Relaxed structures: Pnnm Pd2B(101) on P21/c La2Si2O7(011)

3 cells of Pd2B(101) on 1 of La2Si2O7(011), with [10-1] along [100]; the film is strained by +2.5% and −4.0% in the plane and +0.9% along its normal. The learned potential PET-MAD placed the film on the substrate, for up to three pairs of terminations. DFT then relaxed up to 6 Å on each side of the interface, with the rest of the substrate held and the rest of the film rigid, and the same atoms of each slab alone.

The interface (30 B, 24 La, 84 O, 60 Pd and 24 Si atoms), relaxed in r2SCAN+rVV10:
222
Lattice="5.4243 0 0 -0.0936 15.7818 0 0 0 48" pbc="T T F"
La 4.159 8.813 6.831
La 4.361 2.788 7.037
O 2.598 10.458 7.049
O 1.254 2.454 7.264
O -0.059 10.707 7.408
O 0.51 7.665 7.49
O 4.003 0.796 7.65
La 3.93 12.674 8.04
Si 1.398 10.665 8.142
O 2.923 4.249 8.235
O 0.158 4.462 8.307
Si 1.486 3.535 8.44
O 3.037 7.548 8.355
O 5.3 14.545 8.715
Si 1.482 7.847 8.781
O 1.75 12.05 8.873
Si 4.056 15.571 8.897
O 2.789 14.564 9.031
O 1.398 9.43 9.211
La 4.201 5.778 9.682
O 1.453 2.929 9.982
O 0.997 6.945 10.015
O 4.534 12.316 10.127
O 4.272 0.711 10.245
La 1.281 13.653 10.621
O 3.96 10.018 11.202
Si 1.524 3.777 11.369
O 2.748 4.847 11.368
O 3.736 7.356 11.455
Si 4.138 11.605 11.515
O 0.158 4.639 11.649
Si 4.211 0.273 11.796
O -0.082 15.005 12.146
Si 3.972 8.756 12.191
O 2.79 12.223 12.18
O 2.753 15.262 12.223
La 1.401 6.818 12.346
O -0.044 11.924 12.511
O 1.871 2.879 12.66
O 4.497 1.539 12.752
O 5.337 8.669 13.087
O 2.748 8.839 13.294
La 4.075 3.812 13.486
La 1.358 0.878 13.645
La 4.066 13.662 13.919
La 1.349 10.728 14.078
O 2.677 5.701 14.269
O 0.087 5.87 14.477
O 0.927 13.001 14.812
O 3.553 11.661 14.903
O 0.044 2.616 15.053
La 4.023 7.722 15.217
O 2.578 15.059 15.341
O 2.634 2.317 15.383
Si 1.452 5.784 15.372
O -0.011 15.317 15.418
Si 1.214 14.267 15.766
O 5.299 9.881 15.874
Si 1.278 2.92 16.065
O 1.738 7.153 16.172
Si 3.943 10.743 16.168
O 2.71 9.691 16.278
O 1.448 4.509 16.374
La 4.108 0.986 16.858
O 1.217 13.835 17.329
O 0.888 2.108 17.4
O 4.537 7.585 17.443
O 4.113 11.64 17.514
La 1.317 8.707 17.986
O 3.976 5.184 18.47
O 2.715 0.002 18.566
O 3.686 2.54 18.672
Si 1.388 14.732 18.675
Si 4.147 6.773 18.779
O 0.031 15.594 18.969
Si 4.117 11.208 19.077
O 5.342 10.158 19.426
Si 3.973 3.909 19.471
O 2.79 7.377 19.46
O 2.753 10.415 19.503
La 1.401 1.971 19.626
O 5.38 7.077 19.791
O 1.778 13.814 19.94
O 4.404 12.474 20.032
O 5.337 3.823 20.367
O 2.748 3.993 20.574
La 3.982 14.747 20.766
La 1.264 11.813 20.925
La 4.066 8.816 21.199
La 1.349 5.881 21.358
O 2.677 0.854 21.549
O 0.087 1.024 21.757
O 0.927 8.154 22.092
O 3.553 6.814 22.183
O -0.049 13.551 22.333
La 4.023 2.875 22.497
Si 1.447 0.936 22.63
O 2.578 10.213 22.621
O 0.001 10.456 22.705
O 2.49 13.211 22.735
Si 1.221 9.409 23.064
O 5.283 5.04 23.187
O 1.678 2.349 23.357
Si 1.152 13.872 23.384
O 2.702 4.849 23.462
Si 3.927 5.918 23.456
O 1.371 15.475 23.658
La 4.024 11.835 24.188
O 1.198 8.952 24.632
O 4.375 2.776 24.844
O 4.04 6.813 24.809
O 0.66 13.214 24.77
La 1.28 3.921 25.102
O 3.369 13.602 25.734
O 2.528 10.924 25.832
Si 1.272 9.902 25.968
O 4.338 0.449 26.089
O 0 10.893 26.116
Si 3.889 2.063 26.194
Si 4.131 6.187 26.327
O 2.3 2.121 26.467
O 2.839 5.22 26.493
O 0.132 5.457 26.462
Si 3.785 14.777 26.715
La 1.352 12.733 26.868
O 1.437 8.974 27.303
O 4.81 2.586 27.43
O 4.014 7.3 27.503
O 5.095 14.422 27.624
La 1.565 6.769 27.734
O 2.462 14.985 27.658
La 0.892 0.861 27.805
Pd 1.898 9.59 29.449
Pd 4.546 8.448 29.45
Pd 4.679 3.35 29.565
Pd 4.727 13.788 29.779
Pd 1.95 4.339 29.895
Pd 2.042 14.699 29.894
B 3.819 5.115 30.22
B 3.738 10.2 30.163
B 1.024 2.541 30.326
B 0.944 7.943 30.335
B 1.062 12.86 30.29
B 3.811 15.607 30.381
Pd 2.872 1.608 30.912
Pd 2.753 6.86 30.938
Pd 0.08 11.112 30.887
Pd 2.812 11.973 30.932
Pd 0.194 0.735 31.028
Pd 0.074 6.064 30.962
Pd 3.692 9.446 32.147
Pd 3.77 4.22 32.176
Pd 0.984 13.722 32.237
Pd 1.013 3.248 32.295
Pd 0.986 8.581 32.257
Pd 3.702 14.717 32.273
B 2.849 2.422 32.895
B 0.087 5.082 32.897
B 2.781 7.668 32.907
B 0.01 10.35 32.904
B 2.765 12.899 32.898
B 0.068 15.541 32.929
Pd 1.921 0.623 33.604
Pd 4.606 1.565 33.629
Pd 1.882 5.863 33.588
Pd 4.576 6.862 33.603
Pd 1.843 11.112 33.595
Pd 4.553 12.118 33.602
Pd 2.721 3.238 34.856
Pd -0.011 4.237 34.856
Pd 2.69 8.498 34.856
Pd -0.042 9.498 34.856
Pd 2.659 13.759 34.856
Pd -0.073 14.758 34.856
B 4.512 2.417 35.545
B 1.785 5.05 35.544
B 4.481 7.678 35.545
B 1.754 10.311 35.544
B 4.449 12.938 35.545
B 1.722 15.571 35.544
Pd 3.609 0.601 36.235
Pd 0.877 1.6 36.232
Pd 3.578 5.861 36.235
Pd 0.846 6.861 36.232
Pd 3.547 11.122 36.235
Pd 0.815 12.121 36.232
Pd 4.422 3.244 37.48
Pd 1.705 4.211 37.476
Pd 4.391 8.505 37.48
Pd 1.674 9.472 37.476
Pd 4.36 13.766 37.48
Pd 1.642 14.732 37.476
B 0.771 2.402 38.186
B 3.472 5.048 38.187
B 0.74 7.663 38.186
B 3.441 10.308 38.187
B 0.709 12.924 38.186
B 3.41 15.569 38.187
Pd 5.318 0.568 38.817
Pd 2.593 1.613 38.811
Pd 5.287 5.828 38.817
Pd 2.562 6.874 38.811
Pd 5.256 11.089 38.817
Pd 2.531 12.135 38.811
Pd 0.752 3.296 40.125
Pd 3.458 4.144 40.127
Pd 0.72 8.556 40.125
Pd 3.427 9.405 40.127
Pd 0.689 13.817 40.125
Pd 3.395 14.665 40.127
B 2.449 2.386 40.85
B 5.145 5.048 40.859
B 2.417 7.647 40.85
B 5.114 10.309 40.859
B 2.386 12.908 40.85
B 5.082 15.569 40.859
Pd 1.616 0.529 41.235
Pd 4.32 1.643 41.229
Pd 1.585 5.789 41.235
Pd 4.288 6.904 41.229
Pd 1.554 11.05 41.235
Pd 4.257 12.165 41.229

The slab of P21/c La2Si2O7(011) alone (24 La, 84 O and 24 Si atoms), relaxed in r2SCAN+rVV10:
132
Lattice="5.4243 0 0 -0.0936 15.7818 0 0 0 34.56" pbc="T T F"
La 4.159 8.813 6.694
La 4.361 2.788 6.9
O 2.598 10.458 6.911
O 1.254 2.454 7.127
O -0.059 10.707 7.27
O 0.51 7.665 7.353
O 4.003 0.796 7.513
La 3.93 12.674 7.903
Si 1.398 10.665 8.004
O 2.923 4.249 8.098
O 0.158 4.462 8.17
O 3.037 7.548 8.218
Si 1.486 3.535 8.303
Si 1.482 7.847 8.644
O 5.3 14.545 8.578
O 1.75 12.05 8.736
Si 4.056 15.571 8.76
O 2.789 14.564 8.894
O 1.398 9.43 9.074
La 4.201 5.778 9.545
O 1.453 2.929 9.845
O 0.997 6.945 9.878
O 4.534 12.316 9.99
O 4.272 0.711 10.108
La 1.281 13.653 10.484
O 3.96 10.018 11.065
Si 1.524 3.777 11.232
O 2.748 4.847 11.23
O 3.736 7.356 11.317
Si 4.138 11.605 11.378
O 0.158 4.639 11.511
Si 4.211 0.273 11.659
O 2.79 12.223 12.043
O -0.082 15.005 12.009
Si 3.972 8.756 12.054
O 2.753 15.262 12.085
La 1.401 6.818 12.209
O -0.044 11.924 12.374
O 1.871 2.879 12.523
O 4.497 1.539 12.614
O 5.337 8.669 12.95
O 2.748 8.839 13.157
La 4.075 3.812 13.348
La 1.358 0.878 13.508
La 4.066 13.662 13.781
La 1.349 10.728 13.941
O 2.677 5.701 14.132
O 0.087 5.87 14.34
O 0.927 13.001 14.675
O 3.553 11.661 14.766
O 0.044 2.616 14.915
La 4.023 7.722 15.08
O 2.634 2.317 15.246
Si 1.452 5.784 15.235
O 2.578 15.059 15.204
O -0.011 15.317 15.28
Si 1.214 14.267 15.629
O 5.299 9.881 15.737
Si 1.278 2.92 15.928
O 1.738 7.153 16.035
Si 3.943 10.743 16.031
O 2.71 9.691 16.141
O 1.448 4.509 16.237
La 4.108 0.986 16.721
O 1.217 13.835 17.192
O 0.888 2.108 17.263
O 4.537 7.585 17.306
O 4.113 11.64 17.377
La 1.317 8.707 17.849
O 3.976 5.184 18.333
O 2.715 0.002 18.429
O 3.686 2.54 18.534
Si 1.388 14.732 18.538
Si 4.147 6.773 18.641
O 0.031 15.594 18.832
Si 4.117 11.208 18.94
Si 3.973 3.909 19.334
O 2.79 7.377 19.323
O 5.342 10.158 19.289
O 2.753 10.415 19.365
La 1.401 1.971 19.489
O 5.38 7.077 19.654
O 1.778 13.814 19.803
O 4.404 12.474 19.894
O 5.337 3.823 20.23
O 2.748 3.993 20.437
La 3.982 14.747 20.628
La 1.264 11.813 20.788
La 4.066 8.816 21.061
La 1.349 5.881 21.221
O 2.677 0.854 21.412
O 0.087 1.024 21.62
O 3.553 6.814 22.046
O 0.927 8.154 21.955
O -0.049 13.551 22.195
La 4.023 2.875 22.36
Si 1.448 0.947 22.494
O 2.578 10.213 22.484
O -0.004 10.47 22.528
O 2.529 13.245 22.554
Si 1.212 9.421 22.906
O 5.269 5.059 23.073
O 1.686 2.355 23.227
Si 1.182 13.888 23.198
O 2.685 4.842 23.34
Si 3.901 5.923 23.343
O 1.368 15.479 23.51
La 4.042 11.83 24.054
O 1.132 8.976 24.462
O 0.757 13.186 24.582
O 4.422 2.742 24.711
O 3.954 6.771 24.735
La 1.228 3.919 24.993
O 4.043 0.264 25.556
O 2.539 10.906 25.648
Si 1.271 9.905 25.804
O 3.56 13.42 25.827
Si 3.934 1.855 25.959
O 0.033 10.938 25.998
Si 3.937 6.151 26.27
O 2.37 2.15 26.358
O 5.277 5.241 26.39
O 2.513 5.409 26.473
Si 3.914 14.784 26.593
La 1.39 12.795 26.651
O 1.42 8.92 27.073
O 4.883 2.06 27.267
O -0.067 14.714 27.357
O 4.147 7.215 27.471
La 1.083 6.899 27.626
O 2.712 14.971 27.687
La 1.24 0.852 27.837

The strained slab of Pnnm Pd2B(101) alone (30 B and 60 Pd atoms), relaxed in r2SCAN+rVV10:
90
Lattice="5.4243 0 0 -0.0936 15.7818 0 0 0 25.6" pbc="T T F"
Pd 4.754 3.169 7.088
Pd 2.033 4.272 7.082
Pd 4.723 8.428 7.089
Pd 2.001 9.531 7.082
Pd 4.691 13.69 7.091
Pd 1.97 14.793 7.084
B 1.205 2.427 7.492
B 3.899 5.01 7.489
B 1.173 7.687 7.493
B 3.868 10.27 7.489
B 1.142 12.948 7.493
B 3.837 15.531 7.489
Pd 0.211 0.664 8.2
Pd 2.917 1.511 8.204
Pd 0.18 5.924 8.2
Pd 2.886 6.771 8.205
Pd 0.149 11.184 8.199
Pd 2.855 12.031 8.204
Pd 1.064 3.207 9.502
Pd 3.768 4.224 9.499
Pd 1.032 8.468 9.502
Pd 3.736 9.485 9.499
Pd 1.001 13.728 9.502
Pd 3.705 14.746 9.5
B 2.875 2.394 10.161
B 0.145 5.034 10.159
B 2.843 7.654 10.161
B 0.115 10.294 10.159
B 2.812 12.915 10.161
B 0.083 15.554 10.159
Pd 1.945 0.602 10.865
Pd 4.651 1.56 10.863
Pd 1.914 5.862 10.865
Pd 4.62 6.821 10.863
Pd 1.882 11.123 10.865
Pd 4.589 12.081 10.863
Pd 2.77 3.212 12.112
Pd 0.038 4.211 12.112
Pd 2.739 8.472 12.112
Pd 0.007 9.472 12.112
Pd 2.708 13.733 12.112
Pd -0.025 14.732 12.112
B 4.56 2.391 12.801
B 1.834 5.024 12.8
B 4.529 7.652 12.801
B 1.802 10.285 12.8
B 4.498 12.912 12.801
B 1.771 15.545 12.8
Pd 3.658 0.575 13.491
Pd 0.926 1.574 13.488
Pd 3.627 5.835 13.491
Pd 0.895 6.835 13.488
Pd 3.595 11.096 13.491
Pd 0.864 12.095 13.488
Pd 4.471 3.218 14.736
Pd 1.754 4.185 14.732
Pd 4.439 8.479 14.736
Pd 1.722 9.446 14.732
Pd 4.408 13.74 14.736
Pd 1.691 14.706 14.732
B 0.82 2.376 15.442
B 3.521 5.022 15.443
B 0.789 7.637 15.442
B 3.49 10.282 15.443
B 0.758 12.898 15.442
B 3.458 15.543 15.443
Pd 5.367 0.542 16.073
Pd 2.642 1.587 16.067
Pd 5.336 5.802 16.073
Pd 2.611 6.848 16.067
Pd 5.304 11.063 16.073
Pd 2.58 12.109 16.067
Pd 0.8 3.27 17.381
Pd 3.506 4.118 17.383
Pd 0.769 8.53 17.381
Pd 3.475 9.379 17.383
Pd 0.738 13.791 17.381
Pd 3.444 14.639 17.383
B 2.497 2.36 18.106
B 5.194 5.022 18.114
B 2.466 7.621 18.106
B 5.162 10.283 18.114
B 2.435 12.882 18.106
B 5.131 15.543 18.114
Pd 1.665 0.503 18.491
Pd 4.368 1.617 18.485
Pd 1.634 5.763 18.491
Pd 4.337 6.878 18.485
Pd 1.603 11.024 18.491
Pd 4.306 12.139 18.485
